Relaxed surfaces of Hg3Mn2Fe8 (P-4m2)

Miller indices refer to the conventional cell with roughly a = 2.9 Å, c = 22.9 Å. A slab's termination, or an adsorbate's site, needn't be the most stable one. Unless it was free, the lattice is the bulk crystal's, which may come from another functional.

A (001) slab (16 Fe, 6 Hg and 4 Mn atoms), relaxed in r2SCAN with the first 21 atoms held:
26
Lattice="2.9197 0 0 0 2.9197 0 0 0 56.8739" pbc="T T F"
Fe 1.46 0 12.226
Fe 0 1.46 13.626
Fe 1.46 0 15.028
Fe 0 1.46 16.41
Fe 1.46 0 17.812
Fe 0 1.46 19.212
Fe 1.46 0 20.589
Mn 0 1.46 22.187
Hg 1.46 0 24.298
Hg 0 0 27.057
Hg 0 1.46 29.817
Mn 1.46 0 31.928
Fe 0 1.46 33.526
Fe 1.46 0 34.902
Fe 0 1.46 36.303
Fe 1.46 0 37.705
Fe 0 1.46 39.087
Fe 1.46 0 40.488
Fe 0 1.46 41.889
Fe 1.46 0 43.265
Mn 0 1.46 44.863
Hg 0 1.46 7.169
Mn 1.46 0 9.269
Fe 0 1.46 10.857
Hg 1.46 0 46.979
Hg 0 0 49.895

A (001) slab (32 Fe, 12 Hg and 8 Mn atoms), relaxed in r2SCAN:
52
Lattice="4.1291 0 0 0 4.1291 0 0 0 59.6332" pbc="T T F"
Hg 0 0 7.138
Hg 1.045 1.045 9.921
Hg 3.084 3.084 9.921
Mn 3.103 1.026 12.025
Mn 1.026 3.103 12.025
Fe 1.034 1.034 13.613
Fe 3.095 3.095 13.613
Fe 3.099 1.03 14.983
Fe 1.03 3.099 14.983
Fe 1.032 1.032 16.383
Fe 3.097 3.097 16.383
Fe 3.097 1.033 17.784
Fe 1.033 3.097 17.784
Fe 1.032 1.032 19.164
Fe 3.097 3.097 19.164
Fe 3.096 1.033 20.565
Fe 1.033 3.096 20.565
Fe 1.033 1.033 21.966
Fe 3.097 3.097 21.966
Fe 3.097 1.032 23.338
Fe 1.032 3.097 23.338
Mn 1.032 1.032 24.933
Mn 3.097 3.097 24.933
Hg 3.097 1.032 27.046
Hg 1.032 3.097 27.046
Hg 0 0 29.817
Hg 2.065 2.065 29.816
Hg 1.032 1.032 32.587
Hg 3.097 3.097 32.587
Mn 3.097 1.032 34.7
Mn 1.032 3.097 34.7
Fe 1.033 1.033 36.296
Fe 3.096 3.096 36.296
Fe 3.097 1.032 37.667
Fe 1.032 3.097 37.667
Fe 1.032 1.032 39.068
Fe 3.097 3.097 39.068
Fe 3.097 1.032 40.469
Fe 1.032 3.097 40.469
Fe 1.032 1.032 41.85
Fe 3.097 3.097 41.85
Fe 3.096 1.033 43.25
Fe 1.033 3.096 43.25
Fe 1.034 1.034 44.65
Fe 3.095 3.095 44.65
Fe 3.099 1.031 46.02
Fe 1.031 3.099 46.02
Mn 1.038 1.038 47.608
Mn 3.091 3.091 47.608
Hg 3.109 1.02 49.713
Hg 1.02 3.109 49.713
Hg 2.065 2.065 52.494

A (101) slab (64 Fe, 24 Hg and 16 Mn atoms), relaxed in r2SCAN with the first 40 atoms held:
104
Lattice="2.9197 0 0 0 45.7276 0 0 0 26.6065" pbc="T T F"
Fe 1.46 11.558 11.22
Fe 1.46 34.422 11.22
Fe 1.46 14.337 11.577
Fe 1.46 37.201 11.577
Mn 0 4.271 11.753
Mn 0 27.135 11.753
Mn 1.46 17.287 11.957
Mn 1.46 40.151 11.957
Fe 0 7.222 12.133
Fe 0 30.085 12.133
Fe 0 10.001 12.491
Fe 0 32.865 12.491
Hg 0 22.118 12.579
Hg 0 44.982 12.579
Fe 0 12.762 12.847
Fe 0 35.626 12.847
Hg 1.46 1.991 12.932
Hg 1.46 24.855 12.932
Fe 0 15.516 13.201
Fe 0 38.38 13.201
Fe 1.46 5.67 13.405
Fe 1.46 28.534 13.405
Hg 0 19.195 13.675
Hg 0 42.059 13.675
Fe 1.46 8.424 13.76
Fe 1.46 31.288 13.76
Fe 1.46 11.185 14.115
Fe 1.46 34.049 14.115
Fe 1.46 13.964 14.473
Fe 1.46 36.828 14.473
Mn 0 3.898 14.649
Mn 0 26.762 14.649
Mn 1.46 16.915 14.853
Mn 1.46 39.778 14.853
Fe 0 6.849 15.029
Fe 0 29.713 15.029
Fe 0 9.628 15.387
Fe 0 32.492 15.387
Hg 0 21.745 15.475
Hg 0 44.609 15.475
Hg 1.46 4.018 6.519
Fe 1.46 6.644 7.757
Fe 1.46 29.496 7.753
Fe 1.46 9.255 8.055
Fe 1.46 32.114 8.067
Fe 1.46 11.965 8.41
Fe 1.46 34.83 8.41
Mn 0 4.799 8.849
Fe 1.46 14.736 8.789
Mn 0 27.654 8.831
Fe 1.46 37.599 8.784
Mn 1.46 17.572 9.132
Mn 1.46 40.435 9.131
Fe 0 7.647 9.304
Fe 0 30.501 9.305
Fe 0 10.38 9.606
Hg 0 22.66 9.561
Fe 0 33.243 9.609
Hg 0 45.511 9.563
Hg 1.46 2.496 9.759
Hg 1.46 25.373 9.768
Fe 0 13.131 9.957
Fe 0 35.995 9.956
Fe 0 15.859 10.325
Fe 0 38.719 10.323
Hg 0 19.756 10.372
Hg 0 42.609 10.393
Fe 1.46 6.065 10.566
Fe 1.46 28.924 10.558
Fe 1.46 8.823 10.916
Fe 1.46 31.684 10.915
Fe 0 12.377 15.694
Fe 0 35.243 15.698
Hg 1.46 24.474 15.93
Fe 0 15.15 16.044
Fe 0 38.008 16.041
Hg 1.46 1.531 16.196
Fe 1.46 5.332 16.282
Fe 1.46 28.177 16.304
Fe 1.46 8.06 16.648
Fe 1.46 30.921 16.646
Hg 0 41.718 16.71
Hg 0 18.961 16.876
Fe 1.46 10.822 16.999
Fe 1.46 33.687 17
Fe 1.46 13.578 17.301
Fe 1.46 36.449 17.309
Mn 0 3.644 17.506
Mn 0 26.496 17.608
Mn 1.46 16.555 17.657
Mn 1.46 39.375 17.681
Fe 0 6.466 17.815
Fe 0 29.327 17.821
Fe 0 9.247 18.186
Fe 0 32.105 18.181
Fe 0 11.994 18.523
Fe 0 34.856 18.525
Hg 0 21.56 18.65
Fe 0 14.693 18.771
Fe 0 37.553 18.805
Hg 1.46 24.439 19.059
Hg 0 43.546 19.144
Hg 0 40.343 19.939
Hg 0 17.366 19.989

A (201) slab (64 Fe, 24 Hg and 16 Mn atoms, net moment 0.1 μB), relaxed in r2SCAN with the first 39 atoms held:
104
Lattice="2.9197 0 0 0 45.4471 0 0 0 25.7575" pbc="T T F"
Fe 0 10.344 10.738
Fe 1.46 34.447 10.827
Fe 0 13.122 10.917
Fe 1.46 37.243 11.007
Fe 0 15.893 11.095
Mn 1.46 40.211 11.198
Hg 0 19.595 11.333
Hg 0 45.072 11.511
Hg 1.46 2.378 11.688
Mn 0 27.209 11.823
Fe 1.46 6.08 11.926
Fe 0 30.177 12.015
Fe 1.46 8.851 12.105
Fe 0 32.974 12.195
Fe 1.46 11.629 12.283
Fe 0 35.752 12.373
Fe 1.46 14.426 12.463
Fe 0 38.523 12.552
Mn 1.46 17.394 12.654
Hg 0 42.225 12.79
Hg 0 22.255 12.967
Hg 1.46 25.008 13.145
Mn 0 4.392 13.28
Fe 1.46 28.71 13.383
Fe 0 7.36 13.471
Fe 1.46 31.481 13.561
Fe 0 10.156 13.651
Fe 1.46 34.259 13.74
Fe 0 12.934 13.83
Fe 1.46 37.055 13.92
Fe 0 15.706 14.009
Mn 1.46 40.024 14.111
Hg 0 19.407 14.247
Hg 0 44.884 14.424
Hg 1.46 2.191 14.602
Mn 0 27.021 14.737
Fe 1.46 5.892 14.84
Fe 0 29.99 14.928
Fe 1.46 8.664 15.018
Hg 1.46 26.263 6.843
Hg 0 23.345 6.924
Mn 0 4.942 7.498
Fe 0 7.723 7.773
Fe 1.46 29.147 7.756
Fe 1.46 31.878 7.848
Fe 0 10.502 7.913
Hg 0 19.416 8.03
Fe 1.46 34.652 8.014
Fe 0 13.264 8.091
Fe 1.46 37.459 8.204
Fe 0 15.995 8.33
Mn 1.46 40.302 8.35
Hg 1.46 2.647 8.432
Hg 0 45.359 8.455
Mn 0 27.4 8.997
Fe 1.46 6.309 9.073
Fe 1.46 9.052 9.213
Fe 0 30.372 9.153
Fe 0 33.151 9.291
Fe 1.46 11.824 9.369
Fe 0 35.934 9.466
Hg 0 42.532 9.493
Fe 1.46 14.607 9.568
Fe 0 38.683 9.661
Mn 1.46 17.589 9.754
Hg 0 22.237 9.809
Hg 1.46 25.116 10.071
Mn 0 4.555 10.369
Fe 1.46 28.899 10.521
Fe 0 7.568 10.601
Fe 1.46 31.68 10.689
Fe 0 32.784 15.082
Fe 1.46 11.437 15.172
Fe 0 35.549 15.236
Fe 1.46 14.228 15.33
Fe 0 38.339 15.413
Mn 1.46 17.229 15.537
Hg 0 42.211 16.013
Mn 0 4.2 16.16
Hg 0 21.933 16.202
Fe 1.46 28.554 16.276
Fe 0 7.181 16.371
Hg 1.46 24.738 16.359
Fe 1.46 31.305 16.459
Fe 0 9.972 16.558
Fe 1.46 34.075 16.628
Fe 0 12.751 16.709
Fe 1.46 36.848 16.763
Fe 0 15.512 16.853
Mn 1.46 39.848 16.93
Hg 0 19.263 17.538
Fe 1.46 5.782 17.594
Mn 0 26.935 17.59
Hg 0 44.984 17.584
Fe 0 29.783 17.727
Hg 1.46 2.437 17.85
Fe 1.46 8.533 17.834
Fe 0 32.581 17.916
Fe 1.46 11.313 18.003
Fe 1.46 14.115 18.144
Fe 0 35.339 18.077
Fe 0 38.054 18.157
Mn 1.46 16.939 18.39
Hg 0 40.787 19.216

A (103) slab (64 Fe, 24 Hg and 16 Mn atoms), relaxed in r2SCAN with the first 44 atoms held:
104
Lattice="2.9197 0 0 0 48.619 0 0 0 27.3219" pbc="T T F"
Hg 1.46 0.47 11.251
Hg 1.46 24.779 11.251
Fe 0 5.74 11.721
Fe 0 30.05 11.721
Fe 1.46 10.169 11.867
Fe 1.46 34.479 11.867
Fe 0 14.593 12.011
Fe 0 38.903 12.011
Fe 1.46 3.93 12.587
Fe 1.46 28.239 12.587
Fe 0 8.354 12.731
Fe 0 32.664 12.731
Fe 1.46 12.783 12.877
Fe 1.46 37.093 12.877
Hg 0 21.153 12.98
Hg 0 45.463 12.98
Hg 0 18.053 13.348
Hg 0 42.363 13.348
Mn 0 1.913 13.373
Mn 0 26.223 13.373
Fe 1.46 6.52 13.588
Fe 1.46 30.83 13.588
Fe 0 10.951 13.734
Fe 0 35.26 13.734
Mn 1.46 15.558 13.949
Mn 1.46 39.867 13.949
Hg 1.46 23.727 13.974
Hg 1.46 48.037 13.974
Fe 0 4.688 14.445
Fe 0 28.998 14.445
Fe 1.46 9.117 14.591
Fe 1.46 33.427 14.591
Fe 0 13.541 14.735
Fe 0 37.851 14.735
Fe 1.46 2.878 15.311
Fe 1.46 27.187 15.311
Fe 0 7.302 15.455
Fe 0 31.612 15.455
Fe 1.46 11.731 15.601
Fe 1.46 36.041 15.601
Hg 0 20.101 15.704
Hg 0 44.411 15.704
Hg 0 17.001 16.071
Hg 0 41.311 16.071
Fe 1.46 6.168 7.34
Fe 1.46 30.477 7.34
Mn 0 4.118 7.967
Mn 0 28.427 7.967
Hg 1.46 1.664 8.292
Fe 1.46 8.662 8.26
Hg 1.46 25.974 8.292
Fe 1.46 32.971 8.26
Fe 0 6.804 9.075
Fe 0 31.114 9.075
Fe 1.46 11.238 9.245
Fe 1.46 35.547 9.245
Fe 1.46 4.976 9.92
Fe 1.46 29.286 9.92
Fe 0 9.404 10.02
Fe 0 33.714 10.02
Hg 0 22.116 10.096
Hg 0 46.425 10.096
Fe 1.46 13.848 10.266
Hg 0 19.003 10.294
Fe 1.46 38.157 10.266
Hg 0 43.312 10.294
Mn 0 2.954 10.63
Mn 0 27.263 10.63
Fe 1.46 7.58 10.918
Fe 1.46 31.889 10.918
Fe 0 12.003 11.02
Fe 0 36.313 11.02
Mn 1.46 16.57 11.157
Mn 1.46 40.879 11.157
Mn 0 0.907 16.166
Mn 0 25.216 16.166
Fe 1.46 5.469 16.303
Fe 1.46 29.779 16.303
Fe 0 9.896 16.405
Fe 0 34.206 16.405
Mn 1.46 14.543 16.682
Mn 1.46 38.853 16.682
Hg 1.46 22.767 16.929
Hg 1.46 47.076 16.929
Fe 0 3.627 17.056
Fe 0 27.937 17.056
Fe 1.46 8.072 17.301
Fe 1.46 32.381 17.301
Fe 0 12.516 17.403
Fe 0 36.826 17.403
Fe 0 6.243 18.075
Fe 0 30.552 18.075
Fe 1.46 10.685 18.242
Fe 1.46 34.995 18.242
Hg 0 18.849 18.657
Hg 0 43.159 18.657
Fe 0 8.834 19.053
Hg 0 15.854 19.124
Fe 0 33.143 19.053
Hg 0 40.163 19.124
Mn 1.46 13.415 19.344
Mn 1.46 37.724 19.344
Fe 0 11.357 19.961
Fe 0 35.666 19.961

A (102) slab (64 Fe, 24 Hg and 16 Mn atoms), relaxed in r2SCAN with the first 48 atoms held:
104
Lattice="2.9197 0 0 0 46.8328 0 0 0 26.605" pbc="T T F"
Mn 0 5.081 10.983
Fe 0 16.788 10.983
Mn 0 28.497 10.983
Fe 0 40.205 10.983
Hg 0 0 11.182
Hg 0 23.416 11.182
Fe 1.46 12.377 11.354
Fe 1.46 35.794 11.354
Fe 0 7.961 11.725
Fe 0 31.378 11.725
Hg 1.46 2.672 11.87
Hg 0 20.38 11.908
Hg 1.46 26.088 11.87
Hg 0 43.797 11.908
Fe 1.46 15.091 12.053
Fe 1.46 38.507 12.053
Fe 0 10.675 12.423
Fe 0 34.091 12.423
Fe 1.46 6.264 12.795
Mn 1.46 17.972 12.795
Fe 1.46 29.681 12.795
Mn 1.46 41.388 12.795
Fe 0 13.371 13.118
Fe 0 36.787 13.118
Fe 1.46 8.953 13.487
Fe 1.46 32.37 13.487
Mn 0 4.353 13.81
Fe 0 16.06 13.81
Mn 0 27.769 13.81
Fe 0 39.476 13.81
Hg 0 22.688 14.009
Hg 0 46.105 14.009
Fe 1.46 11.649 14.182
Fe 1.46 35.066 14.182
Fe 0 7.233 14.552
Fe 0 30.65 14.552
Hg 1.46 1.944 14.697
Hg 0 19.652 14.735
Hg 1.46 25.36 14.697
Hg 0 43.068 14.735
Fe 1.46 14.363 14.88
Fe 1.46 37.779 14.88
Fe 0 9.947 15.251
Fe 0 33.363 15.251
Fe 1.46 5.536 15.622
Mn 1.46 17.244 15.622
Fe 1.46 28.952 15.622
Mn 1.46 40.66 15.622
Fe 1.46 7.781 7.37
Fe 1.46 31.198 7.37
Fe 1.46 10.43 7.958
Fe 1.46 33.847 7.958
Hg 0 0.549 8.208
Mn 0 5.802 8.239
Hg 0 23.965 8.208
Mn 0 29.219 8.239
Fe 1.46 13.126 8.631
Fe 1.46 36.542 8.631
Hg 1.46 3.341 8.716
Hg 1.46 26.757 8.716
Hg 0 20.952 8.763
Hg 0 44.368 8.763
Fe 0 8.7 8.971
Fe 0 32.116 8.971
Fe 1.46 15.845 9.337
Fe 1.46 39.261 9.337
Fe 0 11.401 9.608
Fe 0 34.818 9.608
Mn 1.46 18.652 9.913
Mn 1.46 42.068 9.913
Fe 1.46 6.988 10.016
Fe 1.46 30.405 10.016
Fe 0 14.102 10.299
Fe 0 37.518 10.299
Fe 1.46 9.693 10.71
Fe 1.46 33.109 10.71
Fe 0 12.635 15.895
Fe 0 36.051 15.895
Fe 1.46 8.225 16.305
Fe 1.46 31.641 16.305
Fe 0 15.346 16.597
Fe 0 38.762 16.597
Mn 0 3.687 16.702
Mn 0 27.104 16.702
Fe 1.46 10.927 16.996
Fe 1.46 34.343 16.996
Hg 0 21.904 17.202
Hg 0 45.32 17.202
Fe 0 6.486 17.267
Fe 0 29.903 17.267
Fe 1.46 13.63 17.633
Fe 1.46 37.046 17.633
Hg 1.46 1.338 17.717
Hg 1.46 24.755 17.717
Hg 0 18.968 17.871
Hg 0 42.384 17.871
Fe 0 9.204 17.973
Fe 0 32.62 17.973
Mn 1.46 16.541 18.377
Mn 1.46 39.958 18.377
Fe 0 11.898 18.645
Fe 0 35.315 18.645
Fe 0 14.553 19.233
Fe 0 37.969 19.233

A (203) slab (64 Fe, 24 Hg and 16 Mn atoms), relaxed in r2SCAN with the first 39 atoms held:
104
Lattice="2.9197 0 0 0 46.1913 0 0 0 26.7666" pbc="T T F"
Mn 0 26.77 11.44
Fe 1.46 34.076 11.364
Hg 0 42.098 11.427
Fe 0 12.357 11.63
Fe 1.46 5.244 11.743
Hg 0 21.711 11.95
Fe 1.46 36.828 11.896
Fe 0 29.691 12.004
Fe 0 15.083 12.157
Fe 1.46 7.97 12.27
Hg 1.46 24.421 12.473
Fe 0 32.442 12.536
Mn 1.46 39.748 12.46
Fe 1.46 10.704 12.798
Mn 0 3.398 12.874
Hg 0 18.725 12.86
Fe 0 35.176 13.063
Fe 1.46 28.063 13.177
Fe 1.46 13.455 13.329
Fe 0 6.319 13.438
Hg 0 44.53 13.383
Fe 0 37.902 13.59
Fe 1.46 30.789 13.703
Hg 1.46 1.048 13.907
Mn 1.46 16.376 13.893
Fe 0 9.07 13.969
Fe 1.46 33.522 14.231
Mn 0 26.217 14.307
Hg 0 41.544 14.293
Fe 0 11.803 14.497
Fe 1.46 4.69 14.61
Hg 0 21.158 14.817
Fe 1.46 36.274 14.762
Fe 0 29.137 14.871
Fe 0 14.53 15.023
Fe 1.46 7.417 15.137
Hg 1.46 23.867 15.34
Mn 1.46 39.194 15.326
Fe 0 31.889 15.402
Hg 1.46 2.05 7.347
Mn 0 4.525 7.271
Hg 0 45.414 7.404
Fe 1.46 29.21 7.688
Fe 0 7.339 7.832
Fe 1.46 31.915 8.099
Hg 0 42.452 8.227
Fe 0 10.105 8.333
Fe 1.46 34.653 8.604
Mn 0 27.276 8.674
Fe 1.46 5.804 8.947
Fe 0 12.845 8.857
Hg 0 21.959 8.936
Fe 1.46 37.411 9.135
Fe 0 30.256 9.211
Hg 1.46 24.822 9.256
Fe 1.46 8.514 9.434
Fe 0 15.548 9.443
Mn 1.46 40.25 9.534
Hg 0 18.966 9.553
Fe 0 32.993 9.681
Fe 1.46 11.252 9.937
Mn 0 3.934 10.033
Fe 0 35.733 10.206
Fe 1.46 28.607 10.349
Hg 0 45.014 10.416
Fe 1.46 14.001 10.475
Fe 0 6.879 10.619
Hg 1.46 1.577 10.732
Fe 0 38.455 10.715
Fe 1.46 31.355 10.885
Fe 0 9.625 11.126
Mn 1.46 16.955 11.051
Fe 1.46 10.151 15.641
Mn 0 2.83 15.731
Fe 0 34.612 15.881
Hg 0 18.267 15.95
Fe 1.46 12.9 16.147
Fe 1.46 27.514 16.053
Fe 0 5.776 16.29
Fe 0 37.363 16.42
Fe 1.46 30.235 16.561
Hg 0 43.981 16.642
Mn 1.46 15.871 16.714
Fe 0 8.525 16.829
Hg 1.46 0.691 17.028
Fe 1.46 32.974 17.084
Mn 0 25.727 17.237
Fe 1.46 4.24 17.335
Fe 0 11.269 17.331
Hg 0 41.074 17.456
Fe 0 28.56 17.633
Fe 1.46 35.712 17.555
Fe 0 14.001 17.811
Fe 1.46 6.937 17.91
Mn 1.46 38.679 18.112
Hg 0 20.597 18.167
Fe 0 31.315 18.165
Fe 1.46 9.678 18.429
Hg 1.46 23.463 18.399
Fe 0 34.048 18.669
Fe 1.46 12.458 18.92
Hg 0 17.702 19.144
Fe 0 36.742 19.087
Mn 1.46 15.251 19.502

A (205) slab (64 Fe, 24 Hg and 16 Mn atoms, net moment 0.1 μB), relaxed in r2SCAN with the first 52 atoms held:
104
Lattice="2.9197 0 0 0 47.6448 0 0 0 28.3814" pbc="T T F"
Fe 0 41.04 11.514
Hg 1.46 26.896 11.562
Fe 1.46 36.615 11.623
Fe 0 32.185 11.731
Mn 1.46 18.739 12.004
Hg 0 0 12.106
Fe 0 14.127 12.053
Mn 0 5.084 12.209
Fe 1.46 9.695 12.16
Fe 1.46 39.282 12.482
Fe 0 34.852 12.589
Fe 1.46 30.427 12.699
Hg 0 44.571 12.65
Fe 0 16.77 12.904
Hg 1.46 2.627 12.952
Fe 1.46 12.345 13.013
Fe 0 7.915 13.12
Fe 0 37.502 13.442
Mn 1.46 42.114 13.393
Hg 0 23.375 13.496
Fe 1.46 33.071 13.549
Mn 0 28.459 13.599
Fe 1.46 15.013 13.871
Fe 0 10.583 13.979
Hg 0 20.301 14.04
Fe 1.46 6.157 14.088
Hg 1.46 26.002 14.341
Fe 0 40.145 14.293
Fe 1.46 35.72 14.402
Fe 0 31.29 14.51
Fe 0 13.232 14.832
Mn 1.46 17.844 14.783
Fe 1.46 8.801 14.939
Hg 0 46.75 14.886
Mn 0 4.189 14.988
Fe 1.46 38.388 15.261
Fe 0 33.958 15.369
Hg 0 43.676 15.43
Fe 1.46 29.533 15.478
Hg 1.46 1.732 15.731
Fe 0 15.876 15.683
Fe 1.46 11.451 15.792
Fe 0 7.02 15.9
Fe 0 36.607 16.222
Mn 1.46 41.219 16.172
Hg 0 22.48 16.275
Fe 1.46 32.176 16.329
Mn 0 27.564 16.378
Fe 1.46 14.118 16.651
Fe 0 9.688 16.758
Hg 0 19.407 16.819
Fe 1.46 5.263 16.868
Fe 1.46 32.364 7.331
Mn 0 30.355 8.075
Fe 1.46 34.904 8.107
Hg 1.46 27.927 8.544
Fe 1.46 7.97 8.737
Fe 1.46 37.53 8.944
Fe 0 33.097 9.028
Hg 0 0.714 9.168
Mn 0 5.954 9.512
Fe 1.46 10.598 9.494
Hg 0 45.323 9.544
Hg 1.46 3.47 9.845
Fe 0 35.745 9.822
Fe 1.46 40.194 9.815
Fe 1.46 31.322 9.975
Fe 1.46 13.256 10.332
Fe 0 8.802 10.384
Hg 0 24.181 10.56
Mn 1.46 42.963 10.554
Fe 0 38.397 10.671
Mn 0 29.344 10.8
Fe 1.46 33.976 10.824
Hg 0 21.091 10.934
Fe 0 11.475 11.198
Fe 1.46 15.939 11.207
Fe 1.46 7.043 11.35
Fe 0 39.267 17.039
Fe 0 30.365 17.175
Fe 1.46 34.828 17.183
Hg 1.46 25.193 17.353
Fe 0 12.332 17.558
Mn 1.46 16.986 17.57
Fe 1.46 7.908 17.71
Mn 0 3.353 17.837
Fe 0 33.047 18.049
Fe 1.46 37.505 17.996
Hg 0 45.779 18.016
Fe 0 15.003 18.406
Hg 0 42.807 18.512
Fe 0 6.116 18.566
Fe 1.46 10.564 18.558
Hg 1.46 0.947 18.708
Fe 0 35.707 18.885
Mn 1.46 40.359 18.884
Fe 1.46 13.224 19.348
Hg 0 21.397 19.294
Fe 0 8.786 19.435
Fe 0 38.335 19.645
Hg 0 18.437 19.933
Fe 0 11.425 20.265
Mn 1.46 16.014 20.29
Fe 0 13.995 21.025

A (201) slab (64 Fe, 24 Hg and 16 Mn atoms), relaxed in r2SCAN with the first 39 atoms held:
104
Lattice="2.9197 0 0 0 45.4471 0 0 0 25.7991" pbc="T T F"
Fe 0 15.893 10.782
Mn 1.46 40.211 10.885
Hg 0 19.595 11.02
Hg 0 45.072 11.198
Hg 1.46 2.378 11.375
Mn 0 27.209 11.511
Fe 1.46 6.08 11.613
Fe 0 30.177 11.702
Fe 1.46 8.851 11.792
Fe 0 32.974 11.882
Fe 1.46 11.629 11.97
Fe 0 35.752 12.061
Fe 1.46 14.426 12.15
Fe 0 38.523 12.239
Mn 1.46 17.394 12.342
Hg 0 42.225 12.477
Hg 0 22.255 12.654
Hg 1.46 25.008 12.832
Mn 0 4.392 12.967
Fe 1.46 28.71 13.07
Fe 0 7.36 13.158
Fe 1.46 31.481 13.248
Fe 0 10.156 13.339
Fe 1.46 34.259 13.427
Fe 0 12.934 13.517
Fe 1.46 37.055 13.607
Fe 0 15.706 13.696
Mn 1.46 40.024 13.798
Hg 0 19.407 13.934
Hg 0 44.884 14.111
Hg 1.46 2.191 14.289
Mn 0 27.021 14.424
Fe 1.46 5.892 14.527
Fe 0 29.99 14.615
Fe 1.46 8.664 14.705
Fe 0 32.786 14.795
Fe 1.46 11.442 14.884
Fe 0 35.564 14.974
Fe 1.46 14.238 15.064
Mn 0 4.953 7.187
Fe 1.46 29.216 7.44
Fe 0 7.742 7.472
Fe 1.46 31.915 7.543
Fe 0 10.511 7.615
Hg 0 19.325 7.71
Fe 1.46 34.665 7.706
Fe 0 13.253 7.794
Fe 1.46 37.443 7.907
Fe 0 15.975 8.036
Mn 1.46 40.276 8.048
Hg 1.46 2.652 8.114
Hg 0 45.358 8.146
Mn 0 27.432 8.653
Fe 1.46 6.317 8.763
Fe 1.46 9.063 8.92
Fe 0 30.393 8.861
Fe 0 33.162 8.996
Fe 1.46 11.822 9.083
Fe 0 35.924 9.179
Hg 0 42.523 9.177
Fe 1.46 14.589 9.276
Hg 0 22.256 9.421
Fe 0 38.658 9.374
Mn 1.46 17.574 9.457
Hg 1.46 25.128 9.631
Mn 0 4.558 10.054
Fe 1.46 28.904 10.205
Fe 0 7.57 10.292
Fe 1.46 31.686 10.387
Fe 0 10.352 10.459
Fe 1.46 34.442 10.545
Fe 0 13.111 10.648
Fe 1.46 37.216 10.736
Fe 0 38.342 15.106
Mn 1.46 17.241 15.242
Hg 0 21.955 15.729
Hg 0 42.22 15.697
Mn 0 4.2 15.846
Hg 1.46 24.77 15.851
Fe 1.46 28.545 15.977
Fe 0 7.178 16.058
Fe 1.46 31.298 16.154
Fe 0 9.968 16.254
Fe 1.46 34.078 16.342
Fe 0 12.754 16.425
Fe 1.46 36.869 16.478
Fe 0 15.521 16.569
Mn 1.46 39.859 16.62
Fe 1.46 5.778 17.281
Hg 0 44.997 17.271
Hg 0 19.371 17.393
Mn 0 26.943 17.367
Fe 0 29.776 17.426
Hg 1.46 2.449 17.545
Fe 1.46 8.524 17.525
Fe 0 32.571 17.614
Fe 1.46 11.302 17.704
Fe 0 35.35 17.784
Fe 1.46 14.125 17.86
Fe 0 38.081 17.867
Mn 1.46 16.974 18.073
Hg 0 22.211 18.853
Hg 0 40.828 18.897
Hg 1.46 25.07 19.001

A (203) slab (64 Fe, 24 Hg and 16 Mn atoms, net moment 0.1 μB), relaxed in r2SCAN with the first 50 atoms held:
104
Lattice="2.9197 0 0 0 46.1913 0 0 0 28.2" pbc="T T F"
Mn 0 4.505 11.44
Hg 0 19.833 11.427
Fe 0 36.283 11.63
Fe 1.46 29.17 11.743
Fe 1.46 14.562 11.896
Hg 0 45.638 11.95
Fe 0 7.426 12.004
Fe 0 39.01 12.157
Fe 1.46 31.897 12.27
Hg 1.46 2.156 12.473
Fe 0 10.177 12.536
Mn 1.46 17.483 12.46
Fe 1.46 34.63 12.798
Mn 0 27.324 12.874
Hg 0 42.652 12.86
Fe 0 12.911 13.063
Fe 1.46 5.798 13.177
Fe 1.46 37.381 13.329
Hg 0 22.265 13.383
Fe 0 30.245 13.438
Fe 0 15.637 13.59
Fe 1.46 8.524 13.703
Hg 1.46 24.974 13.907
Mn 1.46 40.302 13.893
Fe 0 32.996 13.969
Fe 1.46 11.257 14.231
Mn 0 3.952 14.307
Hg 0 19.279 14.293
Fe 0 35.729 14.497
Fe 1.46 28.616 14.61
Fe 1.46 14.009 14.762
Hg 0 45.084 14.817
Fe 0 6.872 14.871
Fe 0 38.456 15.023
Fe 1.46 31.343 15.137
Hg 1.46 1.602 15.34
Mn 1.46 16.929 15.326
Fe 0 9.624 15.402
Mn 0 26.77 15.74
Fe 1.46 34.076 15.664
Hg 0 42.098 15.727
Fe 0 12.357 15.93
Fe 1.46 5.244 16.043
Fe 1.46 36.828 16.196
Hg 0 21.711 16.25
Fe 0 29.691 16.304
Fe 0 15.083 16.457
Fe 1.46 7.97 16.57
Hg 1.46 24.421 16.773
Mn 1.46 39.748 16.76
Mn 0 28.778 7.104
Hg 0 23.699 7.582
Hg 1.46 26.439 7.728
Fe 0 31.428 7.843
Fe 0 34.108 8.317
Mn 0 5.085 8.679
Fe 0 36.789 8.843
Fe 1.46 29.806 8.92
Hg 0 45.899 8.931
Hg 1.46 2.594 9.231
Fe 0 7.903 9.235
Fe 0 39.47 9.437
Fe 1.46 32.497 9.458
Hg 0 42.882 9.541
Fe 0 10.669 9.752
Fe 1.46 35.198 9.942
Mn 0 27.889 9.98
Fe 1.46 6.361 10.334
Fe 0 13.397 10.28
Hg 0 22.677 10.405
Fe 1.46 37.929 10.479
Fe 0 30.819 10.613
Fe 1.46 9.074 10.84
Fe 0 16.087 10.848
Hg 1.46 25.522 10.847
Mn 1.46 40.878 11.043
Fe 0 33.566 11.14
Fe 1.46 11.813 11.364
Fe 0 32.442 16.836
Fe 1.46 10.696 17.064
Mn 0 3.381 17.165
Hg 0 18.813 17.369
Fe 1.46 28.169 17.352
Fe 0 35.181 17.358
Fe 1.46 13.445 17.58
Fe 0 6.33 17.72
Fe 1.46 30.86 17.92
Fe 0 37.898 17.87
Hg 0 44.51 18.068
Mn 1.46 16.399 18.185
Fe 0 9.068 18.258
Fe 1.46 33.589 18.448
Hg 1.46 1.239 18.462
Fe 0 11.788 18.748
Fe 1.46 4.798 18.766
Hg 0 41.579 18.923
Fe 1.46 36.354 18.964
Fe 0 14.501 19.261
Fe 1.46 7.484 19.352
Mn 1.46 39.155 19.545
Fe 1.46 10.192 19.872
Fe 1.46 12.917 20.348
Hg 0 17.978 20.401
Mn 1.46 15.615 21.027
